Relaxed structures from a DFT study of CHCHCH adsorbed on Si-terminated TaSi2(10-12)

They can include metastable forms and reference structures, such as a clean host or a free molecule. Learned potentials proposed many of the starting structures, and made any amorphous part.

A slab (C3H3Si60Ta27), relaxed in rev-vdW-DF2 with the first 45 atoms held:
93
Lattice="14.3049 0 0 -4.6427 10.6756 0 0 0 22.5" pbc="T T F"
Si 10.787 1.638 6
Si 6.519 2.264 6.038
Si -0.298 5.197 6
Si 9.74 5.822 6.038
Si 2.923 8.755 6
Si -1.344 9.381 6.038
Si 13.721 0.529 6.488
Si 2.636 4.087 6.488
Si 5.857 7.646 6.488
Ta 8.317 0.564 6.88
Si 4.068 1.101 6.86
Ta 11.538 4.123 6.88
Si 7.289 4.66 6.86
Ta 0.454 7.681 6.88
Si 10.509 8.218 6.86
Ta 0.257 3.004 7.31
Ta 3.478 6.563 7.31
Ta 6.698 10.121 7.31
Ta 1.67 0.107 7.74
Ta 4.891 3.665 7.74
Ta 8.112 7.224 7.74
Si 9.069 3.049 7.759
Si -2.015 6.607 7.759
Si 1.205 10.166 7.759
Si 12.182 1.921 8.132
Si 1.098 5.48 8.132
Si 4.319 9.038 8.132
Si 6.761 2.045 8.581
Si 2.493 2.671 8.62
Si 9.981 5.604 8.581
Si 5.714 6.229 8.62
Si -1.103 9.162 8.581
Si 8.935 9.788 8.62
Si 9.695 0.936 9.069
Si -1.389 4.494 9.069
Si 1.831 8.053 9.069
Si 0.042 1.508 9.442
Si 3.263 5.067 9.442
Si 6.483 8.625 9.442
Ta 4.291 0.971 9.461
Ta 7.512 4.53 9.461
Ta 10.733 8.088 9.461
Ta 10.536 3.411 9.891
Ta -0.548 6.97 9.891
Ta 2.672 10.528 9.891
Ta 11.951 0.518 10.327
Si 5.042 3.435 10.317
Ta 0.859 4.074 10.303
Si 8.263 6.99 10.309
Ta 4.083 7.628 10.301
Si -2.821 10.565 10.31
Si 8.175 2.318 10.696
Si 11.388 5.901 10.695
Si 0.313 9.446 10.697
Si 12.779 3.127 11.207
Si 5.923 6.003 11.232
Si 1.696 6.636 11.167
Si 9.169 9.56 11.201
Si 4.924 10.203 11.195
Si 2.7 2.457 11.256
Si 5.645 1.358 11.715
Si 8.866 4.913 11.744
Si -2.205 8.49 11.686
Ta 0.27 1.407 12.03
Ta 3.507 4.96 12.022
Ta 6.719 8.501 12.017
Si 10.382 1.935 12.184
Si -0.696 5.497 12.184
Si 2.535 9.024 12.199
Ta 3.313 0.234 12.386
Ta 6.538 3.79 12.394
Ta 9.758 7.358 12.374
Ta 7.905 0.873 12.821
Ta 0.048 8.025 12.837
Si 1.148 3.798 12.938
Ta 11.152 4.539 12.898
Si 4.367 7.328 12.948
Si 12.317 0.06 12.975
Si 4.15 2.662 13.242
Si 7.302 6.231 13.24
Si -3.725 9.779 13.233
Si 12.524 2.324 13.506
Si 1.667 6.182 13.565
Si -2.233 6.966 13.609
Si 4.801 9.656 13.583
Si 0.991 10.418 13.608
Si 8.786 3.167 13.655
C 12.291 3.586 14.817
C 9.793 4.17 14.845
H -1.079 3.98 15.233
C 11.123 4.21 15.319
H 9.167 4.961 15.277
H 11.315 4.985 16.073

A slab (C3H3Si60Ta27), relaxed in rev-vdW-DF2 with the first 45 atoms held:
93
Lattice="14.3049 0 0 -4.6427 10.6756 0 0 0 22.5" pbc="T T F"
Si 10.787 1.638 6
Si 6.519 2.264 6.038
Si -0.298 5.197 6
Si 9.74 5.822 6.038
Si 2.923 8.755 6
Si -1.344 9.381 6.038
Si 13.721 0.529 6.488
Si 2.636 4.087 6.488
Si 5.857 7.646 6.488
Ta 8.317 0.564 6.88
Si 4.068 1.101 6.86
Ta 11.538 4.123 6.88
Si 7.289 4.66 6.86
Ta 0.454 7.681 6.88
Si 10.509 8.218 6.86
Ta 0.257 3.004 7.31
Ta 3.478 6.563 7.31
Ta 6.698 10.121 7.31
Ta 1.67 0.107 7.74
Ta 4.891 3.665 7.74
Ta 8.112 7.224 7.74
Si 9.069 3.049 7.759
Si -2.015 6.607 7.759
Si 1.205 10.166 7.759
Si 12.182 1.921 8.132
Si 1.098 5.48 8.132
Si 4.319 9.038 8.132
Si 6.761 2.045 8.581
Si 2.493 2.671 8.62
Si 9.981 5.604 8.581
Si 5.714 6.229 8.62
Si -1.103 9.162 8.581
Si 8.935 9.788 8.62
Si 9.695 0.936 9.069
Si -1.389 4.494 9.069
Si 1.831 8.053 9.069
Si 0.042 1.508 9.442
Si 3.263 5.067 9.442
Si 6.483 8.625 9.442
Ta 4.291 0.971 9.461
Ta 7.512 4.53 9.461
Ta 10.733 8.088 9.461
Ta 10.536 3.411 9.891
Ta -0.548 6.97 9.891
Ta 2.672 10.528 9.891
Ta 11.952 0.502 10.322
Si 5.046 3.443 10.303
Ta 0.865 4.075 10.291
Si 8.262 7.02 10.342
Ta 4.084 7.633 10.325
Si -2.802 10.561 10.308
Si 8.176 2.325 10.688
Si 11.402 5.885 10.693
Si 0.3 9.445 10.693
Si 2.722 2.46 11.228
Si 12.766 3.085 11.158
Si 5.946 6.001 11.178
Si 1.704 6.652 11.179
Si 9.169 9.561 11.23
Si 4.918 10.225 11.225
Si 5.638 1.366 11.715
Si 8.869 4.926 11.701
Si -2.254 8.477 11.764
Ta 0.304 1.462 11.996
Ta 3.501 4.963 12.033
Ta 6.72 8.536 12.053
Si 2.487 9.033 12.136
Si 10.377 1.911 12.239
Si -0.665 5.492 12.162
Ta 3.327 0.231 12.39
Ta 6.543 3.777 12.366
Ta 9.736 7.345 12.47
Ta 7.894 0.917 12.83
Ta 11.13 4.49 12.841
Ta 0.036 8.034 12.844
Si 12.355 0.533 12.941
Si 1.129 3.875 12.926
Si 4.519 7.212 13.021
Si 4.121 2.66 13.243
Si -3.669 9.963 13.235
Si 7.241 6.164 13.258
Si -1.264 2.954 13.585
Si 8.872 3.321 13.623
Si 1.687 6.238 13.583
Si -2.166 6.797 13.6
Si 4.502 9.487 13.574
Si 0.991 10.423 13.601
C 7.364 9.718 14.014
C 9.756 8.803 14.395
C 8.361 8.858 14.59
H 6.531 9.878 14.718
H 10.306 8.283 15.185
H 7.979 8.212 15.396

A slab (C3H3Si60Ta27), relaxed in rev-vdW-DF2 with the first 45 atoms held:
93
Lattice="14.3049 0 0 -4.6427 10.6756 0 0 0 22.5" pbc="T T F"
Si 10.787 1.638 6
Si 6.519 2.264 6.038
Si -0.298 5.197 6
Si 9.74 5.822 6.038
Si 2.923 8.755 6
Si -1.344 9.381 6.038
Si 13.721 0.529 6.488
Si 2.636 4.087 6.488
Si 5.857 7.646 6.488
Ta 8.317 0.564 6.88
Si 4.068 1.101 6.86
Ta 11.538 4.123 6.88
Si 7.289 4.66 6.86
Ta 0.454 7.681 6.88
Si 10.509 8.218 6.86
Ta 0.257 3.004 7.31
Ta 3.478 6.563 7.31
Ta 6.698 10.121 7.31
Ta 1.67 0.107 7.74
Ta 4.891 3.665 7.74
Ta 8.112 7.224 7.74
Si 9.069 3.049 7.759
Si -2.015 6.607 7.759
Si 1.205 10.166 7.759
Si 12.182 1.921 8.132
Si 1.098 5.48 8.132
Si 4.319 9.038 8.132
Si 6.761 2.045 8.581
Si 2.493 2.671 8.62
Si 9.981 5.604 8.581
Si 5.714 6.229 8.62
Si -1.103 9.162 8.581
Si 8.935 9.788 8.62
Si 9.695 0.936 9.069
Si -1.389 4.494 9.069
Si 1.831 8.053 9.069
Si 0.042 1.508 9.442
Si 3.263 5.067 9.442
Si 6.483 8.625 9.442
Ta 4.291 0.971 9.461
Ta 7.512 4.53 9.461
Ta 10.733 8.088 9.461
Ta 10.536 3.411 9.891
Ta -0.548 6.97 9.891
Ta 2.672 10.528 9.891
Ta 11.946 0.512 10.29
Si 5.048 3.441 10.333
Ta 0.87 4.068 10.339
Si 8.28 7.004 10.316
Ta 4.091 7.625 10.306
Si -2.82 10.557 10.308
Si 8.187 2.312 10.678
Si 11.394 5.889 10.703
Si 0.316 9.441 10.69
Si 2.747 2.45 11.176
Si 12.787 3.083 11.171
Si 5.953 6.027 11.247
Si 1.697 6.641 11.189
Si 9.141 9.57 11.248
Si 4.903 10.199 11.164
Si 5.638 1.352 11.714
Si -2.234 8.474 11.724
Si 8.857 4.92 11.751
Ta 0.277 1.391 12.021
Ta 3.539 4.969 12.041
Ta 6.718 8.553 12.009
Si 10.43 1.896 12.154
Si -0.699 5.494 12.172
Si 2.513 9.042 12.212
Ta 3.317 0.21 12.382
Ta 6.583 3.775 12.427
Ta 9.755 7.345 12.401
Ta 7.906 0.922 12.834
Ta 11.142 4.468 12.845
Ta 0.04 8.026 12.823
Si 12.221 0.28 12.93
Si 4.337 7.45 12.934
Si 1.232 3.741 13.047
Si 7.3 6.343 13.275
Si -3.756 9.767 13.253
Si 3.399 2.552 13.532
Si 12.83 2.68 13.573
Si 8.977 3.197 13.61
Si 1.536 6.099 13.597
Si -2.22 6.865 13.616
Si 4.947 9.815 13.585
Si 1.006 10.424 13.627
C 4.657 3.945 13.825
H 4.159 4.993 13.941
C 6.862 4.994 14.51
C 5.845 4.011 14.645
H 7.693 4.856 15.219
H 6.024 3.204 15.364

A slab (C3H3Si60Ta27), relaxed in rev-vdW-DF2 with the first 45 atoms held:
93
Lattice="14.3049 0 0 -4.6427 10.6756 0 0 0 22.5" pbc="T T F"
Si 10.787 1.638 6
Si 6.519 2.264 6.038
Si -0.298 5.197 6
Si 9.74 5.822 6.038
Si 2.923 8.755 6
Si -1.344 9.381 6.038
Si 13.721 0.529 6.488
Si 2.636 4.087 6.488
Si 5.857 7.646 6.488
Ta 8.317 0.564 6.88
Si 4.068 1.101 6.86
Ta 11.538 4.123 6.88
Si 7.289 4.66 6.86
Ta 0.454 7.681 6.88
Si 10.509 8.218 6.86
Ta 0.257 3.004 7.31
Ta 3.478 6.563 7.31
Ta 6.698 10.121 7.31
Ta 1.67 0.107 7.74
Ta 4.891 3.665 7.74
Ta 8.112 7.224 7.74
Si 9.069 3.049 7.759
Si -2.015 6.607 7.759
Si 1.205 10.166 7.759
Si 12.182 1.921 8.132
Si 1.098 5.48 8.132
Si 4.319 9.038 8.132
Si 6.761 2.045 8.581
Si 2.493 2.671 8.62
Si 9.981 5.604 8.581
Si 5.714 6.229 8.62
Si -1.103 9.162 8.581
Si 8.935 9.788 8.62
Si 9.695 0.936 9.069
Si -1.389 4.494 9.069
Si 1.831 8.053 9.069
Si 0.042 1.508 9.442
Si 3.263 5.067 9.442
Si 6.483 8.625 9.442
Ta 4.291 0.971 9.461
Ta 7.512 4.53 9.461
Ta 10.733 8.088 9.461
Ta 10.536 3.411 9.891
Ta -0.548 6.97 9.891
Ta 2.672 10.528 9.891
Ta 11.952 0.507 10.3
Si 5.036 3.434 10.297
Ta 0.861 4.07 10.297
Si 8.271 7.008 10.342
Ta 4.076 7.637 10.298
Si -2.821 10.557 10.31
Si 8.181 2.315 10.693
Si 11.391 5.884 10.704
Si 0.309 9.445 10.693
Si 12.774 3.066 11.157
Si 5.906 6.014 11.185
Si 1.696 6.633 11.16
Si 4.908 10.2 11.178
Si 2.696 2.455 11.261
Si 9.139 9.551 11.294
Si 5.644 1.355 11.714
Si 8.882 4.905 11.686
Si -2.217 8.467 11.712
Ta 0.284 1.397 12.025
Ta 3.519 4.964 12.018
Ta 6.704 8.52 12.004
Si 10.37 1.949 12.231
Si -0.684 5.479 12.19
Si 2.54 9.031 12.213
Ta 3.316 0.226 12.384
Ta 6.509 3.806 12.361
Ta 9.766 7.315 12.499
Ta 7.903 0.897 12.822
Ta 0.065 8.024 12.826
Si 12.193 0.24 12.942
Si 1.119 3.842 12.931
Ta 11.142 4.492 12.883
Si 4.354 7.363 12.952
Si 4.167 2.663 13.232
Si 7.359 6.251 13.279
Si -3.671 9.783 13.255
Si 12.831 2.681 13.551
Si 1.727 6.229 13.566
Si -2.132 6.907 13.636
Si 4.854 9.721 13.579
Si 1.001 10.427 13.619
Si 8.686 3.272 13.651
C 8.711 6.59 14.53
C 9.774 4.258 14.792
C 9.609 5.636 15.083
H 8.594 7.504 15.121
H 10.379 3.701 15.516
H 10.231 6.01 15.91
